Relaxed point defects in CoAl5 (I4/mcm)

Each is one defect in a periodic cell, named by the atoms that it adds and removes. Nearby atoms may have rearranged, and its site needn't be the most stable one. Unless it was free, the lattice is the bulk crystal's, which may come from another functional.

One interstitial H atom (Al40Co8H), relaxed in r2SCAN with the lattice free:
49
Lattice="6.2172 6.2172 0 -6.2332 0.016 -9.4854 -24.9328 0.0639 -18.9709" pbc="T T T"
Al -29.034 1.06 -27.092
Al -27.08 1.084 -25.109
Al -22.841 5.323 -25.109
Al -24.957 0.067 -23.727
Al -21.824 3.2 -23.727
Al -23.989 2.232 -22.341
Al -19.682 4.142 -22.335
Co -24.943 0.078 -21.361
Co -21.835 3.186 -21.361
Al -22.826 1.069 -20.366
Al -19.677 2.183 -20.372
Al -17.723 4.137 -20.372
Al -21.794 3.179 -18.982
Al -18.719 6.255 -18.982
Al -16.592 1.053 -17.602
Al -19.672 2.157 -17.639
Al -17.697 4.132 -17.639
Al -14.634 5.312 -17.586
Co -18.709 0.062 -16.607
Co -15.602 3.17 -16.607
Al -14.627 1.034 -15.627
Al -17.756 2.216 -15.627
Al -13.448 4.126 -15.633
Al -10.357 5.304 -15.627
Al -12.502 0.055 -14.241
Al -9.377 3.18 -14.241
Al -14.627 1.034 -12.855
Al -11.491 2.169 -12.857
Al -10.357 5.304 -12.855
Al -7.197 4.092 -12.694
Co -9.349 3.158 -11.87
Co -6.263 6.244 -11.87
Al -10.334 1.012 -10.876
Al -8.438 5.333 -10.857
Al -7.206 2.125 -10.844
Al -5.231 4.101 -10.844
Al -9.328 3.147 -9.5
Al -6.252 6.223 -9.5
Al -7.21 2.151 -8.111
Al -5.256 4.105 -8.111
Al -2.205 5.317 -8.14
Co -3.116 3.142 -7.126
Co -0.03 6.228 -7.126
Al -0.964 4.076 -6.303
Al -5.258 2.153 -6.14
H -1.502 4.614 -4.756
Al -2.147 1.02 -3.373
Al 2.092 5.259 -3.373
Al 4.065 5.264 -1.411

One interstitial He atom (Al60Co12He), relaxed in r2SCAN with the lattice free:
73
Lattice="6.2659 6.2659 0 -3.1125 3.1125 -14.2086 -12.4498 12.4498 -28.4172" pbc="T T T"
Al -13.506 16.547 -41.227
Al -13.424 14.588 -36.489
Al -11.47 16.542 -36.512
Al -8.336 17.723 -36.509
Al -11.459 14.599 -34.535
Al -12.455 12.455 -33.166
Al -9.307 15.571 -33.147
Al -10.3 11.487 -31.798
Al -11.474 14.605 -31.805
Al -7.16 16.586 -31.796
Al -8.352 13.435 -31.71
Co -9.314 15.567 -30.769
Co -6.2 18.718 -30.801
Al -7.074 14.713 -29.86
Al -10.394 13.434 -29.816
Al -5.164 16.623 -29.809
He -8.376 13.411 -28.417
Al -8.353 11.393 -27.018
Al -4.058 13.452 -27.026
Al -7.074 14.713 -26.974
Al -5.164 16.623 -27.026
Co -6.22 12.474 -26.065
Co -3.069 15.587 -26.033
Al -8.352 13.435 -25.124
Al -7.182 10.314 -25.029
Al -10.3 11.487 -25.036
Al -5.202 14.627 -25.038
Al -9.333 9.332 -23.669
Al -6.216 12.48 -23.687
Al -5.234 8.374 -22.299
Al -7.188 10.328 -22.299
Al -4.075 11.487 -22.295
Al -2.118 13.444 -22.289
Co -6.209 12.466 -21.313
Co -3.076 15.599 -21.313
Al -7.199 8.363 -20.346
Al -5.245 10.318 -20.322
Al -2.111 11.498 -20.326
Al -4.064 13.452 -20.326
Al -6.22 6.22 -18.957
Al -3.104 9.368 -18.938
Al -4.07 7.201 -17.597
Al -0.957 8.381 -17.562
Al 0.997 10.334 -17.568
Al -2.089 11.515 -17.588
Co -3.108 9.361 -16.56
Co 0.043 12.474 -16.593
Al -4.086 5.251 -15.61
Al -2.138 7.199 -15.608
Al -5.241 8.281 -15.608
Al -0.946 10.339 -15.6
Al -0.005 6.309 -14.209
Al -3.028 9.332 -14.209
Al 3.124 9.365 -14.209
Al 0.028 12.461 -14.209
Al -4.086 5.251 -12.807
Al -2.138 7.199 -12.809
Al 1.002 8.392 -12.817
Co 0.024 6.23 -11.857
Co 3.137 9.38 -11.825
Al -0.957 8.381 -10.855
Al -2.136 5.268 -10.821
Al 2.178 7.248 -10.83
Al 0.997 10.334 -10.849
Al -3.118 3.117 -9.46
Al 0.03 6.234 -9.479
Al 2.161 7.227 -8.092
Co 0.016 6.241 -7.104
Co 3.149 9.374 -7.104
Al -0.963 4.103 -6.118
Al 2.15 5.263 -6.122
Al 4.107 7.219 -6.129
Al 4.114 5.279 -1.392

One interstitial N atom (Al60Co12N), relaxed in r2SCAN with the lattice free:
73
Lattice="6.2276 6.2276 0 6.2329 -6.2329 0 -15.5823 15.5823 -14.1959" pbc="T T T"
Al -7.206 10.321 -12.827
Al -10.314 11.499 -12.802
Al -8.384 13.429 -12.802
Al -11.492 14.607 -12.827
Al -5.252 14.595 -12.809
Al -7.218 16.561 -12.809
Al -10.295 17.751 -12.797
Al -8.408 19.638 -12.797
Co -6.209 12.455 -11.849
Co -9.358 15.604 -11.849
Co -3.112 15.551 -11.849
Co -6.262 18.701 -11.849
Al -7.204 8.376 -10.846
Al -5.261 10.319 -10.846
Al -8.366 11.481 -10.848
Al -2.144 11.487 -10.81
Al -10.332 13.447 -10.848
Al -4.093 13.436 -10.81
Al -7.206 14.606 -10.841
Al -5.264 16.549 -10.841
Al -6.234 6.236 -9.468
Al -9.344 9.346 -9.468
Al -3.121 9.349 -9.468
Al -6.23 12.459 -9.468
Al -2.141 5.256 -8.087
Al -4.091 7.206 -8.087
Al -7.21 8.37 -8.097
Al -0.987 8.36 -8.092
Al -5.255 10.325 -8.097
Al 0.983 10.33 -8.092
Al -2.144 11.487 -8.082
Al -4.093 13.436 -8.082
Co -3.11 3.12 -7.102
Co -6.227 6.237 -7.102
Co -0.005 6.226 -7.102
Co -3.121 9.342 -7.102
Al 0.976 2.139 -6.116
Al -0.975 4.09 -6.116
Al 2.13 5.244 -6.111
Al -4.093 5.254 -6.106
Al -2.139 7.208 -6.106
Al 4.099 7.213 -6.111
Al 0.972 8.37 -6.122
Al -0.977 10.319 -6.122
Al 0.006 -0.004 -4.735
Al -3.118 3.12 -4.735
Al 3.119 3.11 -4.735
Al -0.005 6.233 -4.735
Al 2.146 -0.973 -3.358
Al 4.088 0.969 -3.358
Al 0.983 2.132 -3.355
Al -0.982 4.097 -3.355
Al 5.256 4.087 -3.393
Al 2.143 5.257 -3.362
Al 4.086 7.2 -3.362
Al 0.972 8.37 -3.393
Co 6.224 0.022 -2.355
Co 3.141 3.106 -2.355
Co 9.321 3.118 -2.355
Co 6.237 6.202 -2.355
Al 5.268 -4.083 -1.401
Al 7.198 -2.153 -1.401
Al 4.091 -0.975 -1.376
Al 2.143 0.972 -1.376
Al 8.364 0.979 -1.394
Al 5.287 2.169 -1.406
Al 7.174 4.055 -1.406
Al 4.097 5.245 -1.394
Al 6.208 -6.169 -0.004
Al 3.183 -3.144 -0.004
Al 9.284 -3.093 -0.004
Al 6.259 -0.068 -0.004
N 6.231 3.112 -0.004

One interstitial O atom (Al60Co12O), relaxed in r2SCAN with the lattice free:
73
Lattice="6.2457 6.2457 0 6.258 -6.258 0 -15.6449 15.6449 -14.2024" pbc="T T T"
Al -5.312 14.689 -12.879
Al -7.191 16.568 -12.879
Al -7.239 10.37 -12.827
Al -10.347 11.533 -12.843
Al -8.402 13.478 -12.843
Al -11.51 14.641 -12.827
Al -10.494 17.644 -12.832
Al -8.267 19.871 -12.832
Co -9.373 9.42 -11.845
Co -12.46 12.507 -11.845
Co -6.289 12.504 -11.845
O -3.123 12.499 -11.848
Co -9.377 15.591 -11.845
Al -2.011 11.387 -10.86
Al -4.235 13.611 -10.86
Al -7.246 14.634 -10.857
Al -5.258 16.622 -10.857
Al -7.186 8.436 -10.805
Al -5.305 10.317 -10.805
Al -8.402 11.533 -10.85
Al -10.347 13.478 -10.85
Al -6.24 6.266 -9.472
Al -9.356 9.383 -9.472
Al -3.135 9.37 -9.472
Al -6.252 12.487 -9.472
Al -2.138 5.269 -8.084
Al -4.095 7.226 -8.084
Al -7.232 8.39 -8.075
Al -0.979 8.385 -8.099
Al -5.259 10.363 -8.075
Al 0.991 10.355 -8.099
Al -2.159 11.535 -8.114
Al -4.087 13.463 -8.114
Co -3.112 3.125 -7.105
Co 0.006 6.242 -7.105
Co -6.239 6.253 -7.105
Co -3.122 9.37 -7.105
Al 0.989 2.141 -6.121
Al -0.965 4.096 -6.121
Al -4.095 5.269 -6.116
Al 2.159 5.265 -6.114
Al -2.138 7.226 -6.116
Al 4.111 7.218 -6.114
Al 0.996 8.38 -6.146
Al -0.984 10.361 -6.146
Al 0.018 -0.007 -4.744
Al -3.113 3.125 -4.744
Al 3.138 3.112 -4.744
Al 0.006 6.244 -4.744
Al 0.992 2.139 -3.361
Al -0.967 4.098 -3.361
Al 5.29 4.086 -3.375
Al 2.157 5.263 -3.371
Al 4.114 7.22 -3.371
Al 0.98 8.397 -3.375
Al 2.151 -1.001 -3.349
Al 4.132 0.98 -3.349
Co 3.146 -3.137 -2.382
Co 0.015 -0.006 -2.382
Co 6.268 -0.015 -2.382
Co 3.136 3.116 -2.382
Al 5.293 -4.117 -1.398
Al 7.248 -2.162 -1.398
Al 4.125 -0.994 -1.391
Al 2.158 0.973 -1.391
Al 8.405 0.971 -1.421
Al 5.301 2.149 -1.37
Al 7.227 4.075 -1.37
Al 4.123 5.253 -1.421
Al 6.283 -0.017 -0.015
Al 3.135 3.131 -0.015
Al 9.393 3.094 -0.015
Al 6.246 6.241 -0.015

One interstitial F atom (Al60Co12F), relaxed in r2SCAN with the lattice free:
73
Lattice="6.2528 6.2528 0 6.2386 -6.2386 0 -15.5965 15.5965 -14.2589" pbc="T T T"
Al -7.194 10.352 -12.863
Al -10.438 11.395 -12.856
Al -11.481 14.638 -12.863
Al -5.24 14.645 -12.869
Al -7.188 16.592 -12.869
Al -8.358 19.714 -12.866
Al -10.283 17.788 -12.839
Al -8.315 13.518 -12.546
Co -9.348 9.356 -11.88
Co -12.477 12.484 -11.88
Co -6.23 12.512 -11.888
Co -9.321 15.603 -11.888
Al -4.133 7.186 -10.875
Al -7.208 8.386 -10.883
Al -5.239 10.355 -10.893
Al -8.408 11.461 -10.875
Al -2.122 11.507 -10.88
Al -4.087 13.472 -10.88
Al -7.079 14.753 -10.769
Al -5.23 16.603 -10.836
Al -3.118 9.34 -9.506
Al -6.254 12.476 -9.506
Al -0.009 12.488 -9.495
Al -3.107 15.585 -9.495
Al -2.152 5.25 -8.12
Al -4.106 7.203 -8.12
Al -7.229 8.365 -8.117
Al -0.996 8.359 -8.08
Al -5.276 10.318 -8.149
Al 0.977 10.332 -8.117
Al -2.147 11.491 -8.122
Al -4.103 13.447 -8.122
Co -0.014 6.223 -7.133
Co -3.133 9.342 -7.133
Co 3.118 9.354 -7.133
Co -0.001 12.473 -7.133
Al 2.123 5.24 -6.187
Al 0.967 2.13 -6.147
Al -0.987 4.084 -6.147
Al -4.11 5.246 -6.149
Al -2.157 7.199 -6.117
Al 4.096 7.213 -6.149
Al 0.972 8.372 -6.144
Al -0.984 10.328 -6.144
Al 3.104 3.118 -4.76
Al 0.001 6.221 -4.76
Al 6.251 6.227 -4.771
Al 3.11 9.368 -4.771
Al 2.278 5.395 -3.497
Al 2.15 -0.972 -3.384
Al 4.119 0.997 -3.373
Al 0.95 2.103 -3.392
Al -1.014 4.067 -3.392
Al 5.271 4.114 -3.387
Al 4.128 7.245 -3.43
Al 0.997 8.388 -3.387
Co 3.119 -3.112 -2.386
Co 0.01 -0.002 -2.386
Co 6.276 0.007 -2.379
Co 3.128 3.154 -2.379
Al 1.043 4.16 -1.72
Al 5.159 -4.202 -1.41
Al 4.116 -0.958 -1.403
Al 2.164 0.994 -1.403
Al 8.409 0.996 -1.397
Al 5.314 2.192 -1.427
Al 7.239 4.117 -1.4
Al 4.117 5.287 -1.397
Al 3.119 -3.085 -0.004
F 6.866 -2.494 -0.004
Al 0.036 -0.003 -0.004
Al 6.2 0.134 -0.004
Al 3.256 3.078 -0.004
